Relaxed structures: Fm-3m NaBr(100) on Fm-3m LiI(100)

5 cells of NaBr(100) on 5 of LiI(100), with [03-1] along [01-3]; the film is strained by +1.4% and +1.4% in the plane and −0.3% along its normal. The learned potential PET-MAD placed the film on the substrate, for up to three pairs of terminations. DFT then relaxed up to 6 Å on each side of the interface, with the rest of the substrate held and the rest of the film rigid, and the same atoms of each slab alone.

The interface (35 Br, 35 I, 35 Li and 35 Na atoms), relaxed in r2SCAN+rVV10:
140
Lattice="4.2215 8.443 0 -8.443 4.2215 0 0 0 53.76" pbc="T T F"
I -2.106 2.107 7.315
I -6.327 6.328 7.315
I -2.106 6.328 7.315
I 2.116 6.328 7.315
I -2.106 10.55 7.315
Li -8.438 4.223 7.581
Li -4.216 4.223 7.581
Li 0.005 4.223 7.581
Li -4.216 8.444 7.581
Li 0.005 8.444 7.581
Li -2.097 2.118 10.244
Li -6.319 6.339 10.244
Li -2.097 6.339 10.244
Li 2.124 6.339 10.244
Li -2.097 10.561 10.244
I -8.44 4.219 10.375
I -4.218 4.219 10.375
I 0.003 4.219 10.375
I -4.218 8.441 10.375
I 0.003 8.441 10.375
Li 0 0 13.294
I -2.111 2.111 13.294
Li -4.221 4.221 13.294
Li 0 4.221 13.294
I -6.332 6.332 13.294
I -2.111 6.332 13.294
I 2.111 6.332 13.294
Li -4.221 8.443 13.294
Li 0 8.443 13.294
I -2.111 10.554 13.294
I 0 0 16.279
Li -2.111 2.111 16.279
I -4.221 4.221 16.279
I 0 4.221 16.279
Li -6.332 6.332 16.279
Li -2.111 6.332 16.279
Li 2.111 6.332 16.279
I -4.221 8.443 16.279
I 0 8.443 16.279
Li -2.111 10.554 16.279
Li 0 0 19.264
I -2.111 2.111 19.264
Li -4.221 4.221 19.264
Li 0 4.221 19.264
I -6.332 6.332 19.264
I -2.111 6.332 19.264
I 2.111 6.332 19.264
Li -4.221 8.443 19.264
Li 0 8.443 19.264
I -2.111 10.554 19.264
I -4.246 4.212 22.2
I -0.005 4.225 22.188
I -4.199 8.459 22.199
I -0.014 8.47 22.199
Li -2.119 10.56 22.207
I -4.211 12.645 22.2
Li -2.05 2.162 22.309
Li -2.067 6.28 22.303
Li 2.045 6.287 22.299
Li -6.385 6.401 22.3
Li -4.302 4.28 24.977
Li -4.194 8.446 24.986
Li 4.173 8.397 24.987
Li 0.007 8.519 24.977
I -2.066 2.095 25.212
I -2.131 6.293 25.206
I 2.056 6.346 25.195
I -6.327 6.393 25.204
I -2.117 10.568 25.382
Li -0.03 4.235 25.724
Br -0.041 4.281 28.371
Na -0.492 1.314 28.801
Br -3.445 1.746 28.809
Na -3.021 4.736 28.805
Br -5.947 5.107 28.819
Br 3.354 6.836 28.803
Na 0.401 7.268 28.79
Br -2.596 7.687 28.797
Na -5.514 8.069 28.796
Na -2.154 10.618 28.756
Br -0.474 1.373 31.701
Na -3.443 1.747 31.704
Na -0.049 4.285 31.713
Br -2.962 4.709 31.699
Na -5.951 5.116 31.707
Na 3.343 6.829 31.701
Br 0.368 7.2 31.692
Na -2.595 7.68 31.701
Br -5.576 8.089 31.699
Br -2.163 10.619 31.725
Na -0.476 1.335 34.64
Br -3.431 1.757 34.64
Br -0.054 4.29 34.64
Na -3.009 4.712 34.64
Br -5.964 5.134 34.64
Br 3.324 6.823 34.64
Na 0.368 7.245 34.64
Br -2.587 7.667 34.64
Na -5.542 8.089 34.64
Na -2.164 10.622 34.64
Br -0.476 1.335 37.577
Na -3.431 1.757 37.577
Na -0.054 4.29 37.577
Br -3.009 4.712 37.577
Na -5.964 5.134 37.577
Na 3.324 6.823 37.577
Br 0.368 7.245 37.577
Na -2.587 7.667 37.577
Br -5.542 8.089 37.577
Br -2.164 10.622 37.577
Na -0.476 1.335 40.513
Br -3.431 1.757 40.513
Br -0.054 4.29 40.513
Na -3.009 4.712 40.513
Br -5.964 5.134 40.513
Br 3.324 6.823 40.513
Na 0.368 7.245 40.513
Br -2.587 7.667 40.513
Na -5.542 8.089 40.513
Na -2.164 10.622 40.513
Br -0.474 1.332 43.434
Br -3.007 4.71 43.434
Br 0.37 7.242 43.434
Br -5.54 8.087 43.434
Br -2.163 10.62 43.434
Na -3.418 1.762 43.469
Na -0.041 4.295 43.469
Na -5.951 5.139 43.469
Na 3.336 6.827 43.469
Na -2.574 7.672 43.469
Na -0.47 1.334 46.32
Na -3.003 4.711 46.32
Na 0.374 7.244 46.32
Na -5.536 8.088 46.32
Na -2.159 10.621 46.32
Br -3.426 1.753 46.445
Br -0.049 4.286 46.445
Br -5.959 5.13 46.445
Br 3.328 6.819 46.445
Br -2.582 7.663 46.445

The strained slab of Fm-3m NaBr(100) alone (35 Br and 35 Na atoms), relaxed in r2SCAN+rVV10:
70
Lattice="4.2215 8.443 0 -8.443 4.2215 0 0 0 32" pbc="T T F"
Br -3.424 1.754 7.131
Br -0.047 4.287 7.131
Br -5.957 5.132 7.131
Br 3.33 6.82 7.131
Br -2.58 7.664 7.131
Na -0.469 1.334 7.255
Na -3.002 4.711 7.255
Na 0.375 7.244 7.255
Na -5.535 8.088 7.255
Na -2.158 10.621 7.255
Br -0.473 1.333 10.144
Na -3.427 1.756 10.11
Na -0.05 4.289 10.11
Br -3.006 4.71 10.144
Na -5.96 5.133 10.11
Na 3.327 6.822 10.11
Br 0.371 7.243 10.144
Na -2.583 7.666 10.11
Br -5.539 8.087 10.144
Br -2.162 10.62 10.144
Na -0.476 1.335 13.064
Br -3.431 1.757 13.064
Br -0.054 4.29 13.064
Na -3.009 4.712 13.064
Br -5.964 5.134 13.064
Br 3.324 6.823 13.064
Na 0.368 7.245 13.064
Br -2.587 7.667 13.064
Na -5.542 8.089 13.064
Na -2.164 10.622 13.064
Br -0.476 1.335 16.001
Na -3.431 1.757 16.001
Na -0.054 4.29 16.001
Br -3.009 4.712 16.001
Na -5.964 5.134 16.001
Na 3.324 6.823 16.001
Br 0.368 7.245 16.001
Na -2.587 7.667 16.001
Br -5.542 8.089 16.001
Br -2.164 10.622 16.001
Na -0.476 1.335 18.937
Br -3.431 1.757 18.937
Br -0.054 4.29 18.937
Na -3.009 4.712 18.937
Br -5.964 5.134 18.937
Br 3.324 6.823 18.937
Na 0.368 7.245 18.937
Br -2.587 7.667 18.937
Na -5.542 8.089 18.937
Na -2.164 10.622 18.937
Br -0.474 1.332 21.858
Na -3.418 1.762 21.893
Na -0.041 4.295 21.893
Br -3.007 4.71 21.858
Na -5.951 5.139 21.893
Na 3.336 6.827 21.893
Br 0.37 7.242 21.858
Na -2.574 7.672 21.893
Br -5.54 8.087 21.858
Br -2.163 10.62 21.858
Na -0.47 1.334 24.744
Na -3.003 4.711 24.744
Na 0.374 7.244 24.744
Na -5.536 8.088 24.744
Na -2.159 10.621 24.744
Br -3.426 1.753 24.869
Br -0.049 4.286 24.869
Br -5.959 5.13 24.869
Br 3.328 6.819 24.869
Br -2.582 7.663 24.869
